Relaxed crystal structures

RuC (F-43m), no spin, relaxed in r2SCAN+rVV10:
{"group": "F-43m", "cell": {"a": 4.521}, "sites": [["Ru", "4a", 0, 0, 0], ["C", "4c", 0.25, 0.25, 0.25]]}

ZrSi (F-43m), relaxed in r2SCAN+rVV10:
{"group": "F-43m", "cell": {"a": 6.079}, "sites": [["Si", "4a", 0, 0, 0], ["Zr", "4c", 0.25, 0.25, 0.25]]}

ScSb (F-43m), relaxed in r2SCAN+rVV10:
{"group": "F-43m", "cell": {"a": 6.562}, "sites": [["Sc", "4a", 0, 0, 0], ["Sb", "4c", 0.25, 0.25, 0.25]]}
